Relaxed structures: Ima2 Ba2In2O5(100) on F-43m AlSb(100)

1 cell of Ba2In2O5(100) on 2 of AlSb(100), with [010] along [001]; the film is strained by +3.4% and +0.9% in the plane and −1.9% along its normal. The learned potential PET-MAD placed the film on the substrate, for up to three pairs of terminations. DFT then relaxed up to 6 Å on each side of the interface, with the rest of the substrate held and the rest of the film rigid, and the same atoms of each slab alone.

The interface (16 Al, 12 Ba, 12 In, 30 O and 16 Sb atoms), relaxed in r2SCAN+rVV10:
86
Lattice="4.3594 4.3594 0 -4.3594 4.3594 0 0 0 61.44" pbc="T T F"
Sb -1.899 4.371 6.603
Sb 1.915 4.372 6.597
Al 0.007 0.039 7.335
Al -2.176 2.189 8.183
Al -2.163 6.553 8.183
Sb 0.01 2.143 9.775
Sb 0.01 6.577 9.781
Al 0 0 11.313
Al 0 4.359 11.313
Sb -2.18 4.359 12.854
Sb 2.18 4.359 12.854
Al -2.18 2.18 14.396
Al 2.18 2.18 14.396
Sb 0 2.18 15.937
Sb 0 6.539 15.937
Al 0 0 17.478
Al 0 4.359 17.478
Sb -2.18 4.359 19.02
Sb 2.18 4.359 19.02
Al -2.18 2.18 20.561
Al 2.18 2.18 20.561
Sb 0 2.18 22.102
Sb 0 6.539 22.102
Al 0 0 23.643
Al 0 4.359 23.643
Sb -2.196 4.354 25.186
Sb 2.193 4.354 25.17
Al 2.184 2.185 26.714
Al 2.192 6.522 26.715
Sb 0.005 2.339 28.242
Sb 0.004 6.36 28.222
In -4.119 4.341 29.653
Al -0.454 4.361 29.951
O -2.136 4.351 30.263
O 0.386 4.382 31.447
O 3.83 4.303 31.544
Ba 2.094 2.258 31.898
Ba 2.098 6.442 31.9
O -0.105 2.181 33.572
O -2.252 4.383 33.557
In 4.272 4.349 33.705
In -0.071 4.353 33.715
O -0.084 6.518 33.736
O 2.099 4.364 33.931
Ba 2.002 2.128 35.477
Ba -2.219 2.265 35.476
O -0.237 3.995 35.932
O -4.084 4.484 35.932
In 3.852 4.198 37.792
In 0.067 4.766 37.793
O 2.087 5.338 37.791
O -1.069 6.535 37.793
O -0.233 3.99 39.652
O -4.082 4.485 39.651
Ba 2.002 2.127 40.109
Ba -2.221 2.268 40.107
O 2.106 4.387 41.74
O -0.116 6.522 41.746
In -0.08 4.348 41.887
In 4.279 4.349 41.886
O -0.116 2.163 42.028
O -2.254 4.386 42.032
Ba 2.141 2.265 43.665
Ba 2.002 6.487 43.666
O 0.275 4.484 44.121
O -0.237 8.354 44.121
In 0.066 0.407 45.982
O -1.069 2.175 45.982
In -0.508 4.198 45.981
O -2.273 5.338 45.98
O 0.277 4.485 47.84
O -0.233 8.35 47.841
Ba 2.139 2.268 48.296
Ba 2.002 6.486 48.298
O -0.088 2.13 49.887
O -2.286 4.367 49.979
In 4.279 4.355 49.973
In -0.056 4.403 50.142
O 2.156 4.428 50.201
O -0.099 6.592 50.27
Ba -2.079 2.346 51.845
Ba 1.883 2.205 51.961
O -0.133 3.949 52.165
O 0.145 0.347 52.586
In 3.785 3.846 54.16
O -1.731 6.903 54.846

The strained slab of Ima2 Ba2In2O5(100) alone (12 Ba, 12 In and 30 O atoms), relaxed in r2SCAN+rVV10:
54
Lattice="4.3594 4.3594 0 -4.3594 4.3594 0 0 0 40.32" pbc="T T F"
O 1.643 1.665 7.283
In 0.394 0.447 7.94
O 3.958 4.079 9.526
O 0.326 4.411 9.88
Ba 2.041 2.377 10.108
Ba 1.908 6.347 10.198
O -0.179 2.113 11.841
O -2.332 4.372 11.774
In -0.147 4.327 11.902
In 4.263 4.346 12.069
O -0.109 6.55 12.063
O 2.128 4.353 12.156
Ba 1.996 2.126 13.75
Ba -2.225 2.264 13.75
O -0.243 3.994 14.205
O -4.09 4.483 14.205
In 3.845 4.197 16.066
In 0.06 4.765 16.066
O 2.08 5.337 16.064
O -1.075 6.534 16.067
O -0.239 3.989 17.925
O -4.088 4.484 17.924
Ba 1.996 2.126 18.383
Ba -2.227 2.267 18.38
O 2.1 4.386 20.013
O -0.122 6.521 20.019
In -0.086 4.347 20.16
In 4.273 4.348 20.16
O -0.122 2.162 20.301
O -2.26 4.385 20.305
Ba 2.135 2.264 21.939
Ba 1.996 6.486 21.939
O 0.269 4.483 22.394
O -0.243 8.353 22.395
In 0.06 0.406 24.255
O -1.075 2.174 24.256
In -0.514 4.197 24.255
O -2.279 5.337 24.253
O 0.271 4.484 26.113
O -0.239 8.348 26.114
Ba 2.133 2.267 26.569
Ba 1.996 6.485 26.572
O -0.094 2.129 28.161
In 4.273 4.354 28.247
O -2.292 4.366 28.252
In -0.062 4.402 28.416
O 2.15 4.427 28.475
O -0.105 6.591 28.543
Ba -2.085 2.345 30.118
Ba 1.877 2.204 30.234
O -0.139 3.947 30.438
O 0.139 0.346 30.86
In 3.779 3.845 32.434
O -1.737 6.902 33.119

The interface (16 Al, 12 Ba, 12 In, 30 O and 16 Sb atoms), relaxed in r2SCAN+rVV10:
86
Lattice="4.3594 4.3594 0 -4.3594 4.3594 0 0 0 64" pbc="T T F"
Sb 2.084 4.363 6.944
Al 2.192 2.814 8.959
Al 2.196 5.917 8.953
Sb 0.017 6.556 10.348
Sb 0.013 2.181 10.354
Al -4.339 4.366 11.91
Al -0.022 4.369 11.899
Sb -2.18 4.359 13.439
Sb 2.18 4.359 13.439
Al -2.18 2.18 14.98
Al 2.18 2.18 14.98
Sb 0 2.18 16.521
Sb 0 6.539 16.521
Al 0 0 18.062
Al 0 4.359 18.062
Sb -2.18 4.359 19.604
Sb 2.18 4.359 19.604
Al -2.18 2.18 21.145
Al 2.18 2.18 21.145
Sb 0 2.18 22.686
Sb 0 6.539 22.686
Al 0 0 24.228
Al 0 4.359 24.228
Sb -2.18 4.359 25.769
Sb 2.18 4.359 25.769
Al 2.134 2.188 27.277
Al 2.157 6.53 27.326
Sb -0.072 6.627 28.809
Sb 0.004 2.101 28.878
Al 0.093 4.4 30.213
Al -3.973 4.315 30.503
Sb -1.846 3.631 31.87
In 1.977 4.822 31.926
O 3.977 4.423 32.041
O -2.051 4.638 33.606
O 1.726 4.141 33.832
Ba 0.128 2.014 34.089
Ba -0.203 6.6 34.075
O 2.08 6.523 35.723
O 4.292 4.328 35.774
In -2.214 4.299 35.944
In 2.055 4.349 35.937
O 2.111 2.116 35.998
O -0.088 4.343 36.159
Ba -0.182 2.099 37.688
Ba -0.043 6.596 37.688
O -2.421 3.967 38.144
O 2.451 4.456 38.144
O 1.107 2.147 40.005
In 1.668 4.17 40.004
In -2.117 4.738 40.005
O -0.097 5.309 40.003
O -2.417 3.962 41.863
O 2.453 4.457 41.863
Ba -0.181 2.099 42.321
Ba -0.045 6.599 42.319
O 2.059 2.134 43.958
O -0.077 4.359 43.952
In -2.263 4.32 44.099
In 2.095 4.321 44.098
O 4.282 4.358 44.244
O 2.059 6.494 44.24
Ba -0.043 2.237 45.877
Ba -0.182 6.459 45.878
O 1.939 3.967 46.333
O -1.909 4.456 46.333
O -0.097 0.95 48.192
In -2.692 4.17 48.193
In 2.242 4.738 48.194
O 1.107 6.506 48.194
O 1.943 3.962 50.053
O -1.907 4.457 50.052
Ba -0.045 2.239 50.508
Ba -0.182 6.458 50.51
O 2.087 6.461 52.099
In 2.095 4.326 52.185
O 4.249 4.338 52.191
In -2.24 4.375 52.354
O -0.028 4.4 52.413
O 2.076 2.204 52.481
Ba 0.097 6.677 54.056
Ba -0.3 2.177 54.173
O -2.316 3.92 54.377
O 2.321 4.678 54.798
In 1.602 3.818 56.372
O 0.445 2.515 57.057
